Relaxed crystal structures

Ti4NiSi4 (Pnma), relaxed in r2SCAN:
{"group": "Pnma", "cell": {"a": 15.595, "b": 5.065, "c": 12.726}, "sites": [["Ti", "4c", 0.0373, 0.25, 0.1507], ["Ti", "4c", 0.053, 0.25, 0.5305], ["Ti", "4c", 0.0534, 0.25, 0.7637], ["Ti", "4c", 0.2098, 0.25, 0.321], ["Ti", "4c", 0.3208, 0.25, 0.9569], ["Ti", "4c", 0.3517, 0.25, 0.6817], ["Ti", "8d", 0.1343, 0.0032, 0.9573], ["Ni", "8d", 0.1844, 0.0026, 0.6584], ["Si", "4c", 0.1984, 0.25, 0.1155], ["Si", "4c", 0.2164, 0.25, 0.8062], ["Si", "4c", 0.2292, 0.25, 0.5193], ["Si", "4c", 0.3789, 0.25, 0.2894], ["Si", "4c", 0.4322, 0.25, 0.1125], ["Si", "4c", 0.4859, 0.25, 0.5552], ["Si", "8d", 0.0649, 0.5041, 0.3403]]}

Ti4NiSi4 (Pnma), relaxed in r2SCAN:
{"group": "Pnma", "cell": {"a": 6.129, "b": 12.843, "c": 6.531}, "sites": [["Ni", "4c", 0.1618, 0.25, -0.0212], ["Ti", "8d", 0.0052, 0.0864, 0.6785], ["Ti", "8d", 0.1667, 0.631, 0.8318], ["Si", "4c", 0.0155, 0.25, 0.4211], ["Si", "4c", 0.308, 0.25, 0.6576], ["Si", "8d", 0.1758, 0.0351, 0.0378]]}

Ti4VSi3 (I4/mcm), relaxed in r2SCAN:
{"group": "I4/mcm", "cell": {"a": 9.793, "c": 4.891}, "sites": [["Ti", "16k", 0.0807, 0.2202, 0], ["V", "4b", 0, 0.5, 0.25], ["Si", "4a", 0, 0, 0.25], ["Si", "8h", 0.1561, 0.6561, 0]]}

Ti4VSi3 (P-31m), relaxed in r2SCAN:
{"group": "P-31m", "cell": {"a": 7.376, "c": 5.013}, "sites": [["Ti", "6k", 0.2476, 0, 0.2508], ["Ti", "2d", "1/3", "2/3", 0.5], ["V", "2c", "1/3", "2/3", 0], ["Si", "6k", 0.6036, 0, 0.2373]]}

TiSi2 (Fddd), relaxed in PBEsol:
{"group": "Fddd", "origin": 1, "cell": {"a": 8.18, "b": 4.759, "c": 8.502}, "sites": [["Ti", "8a", 0, 0, 0], ["Si", "16e", 0.3363, 0, 0]]}
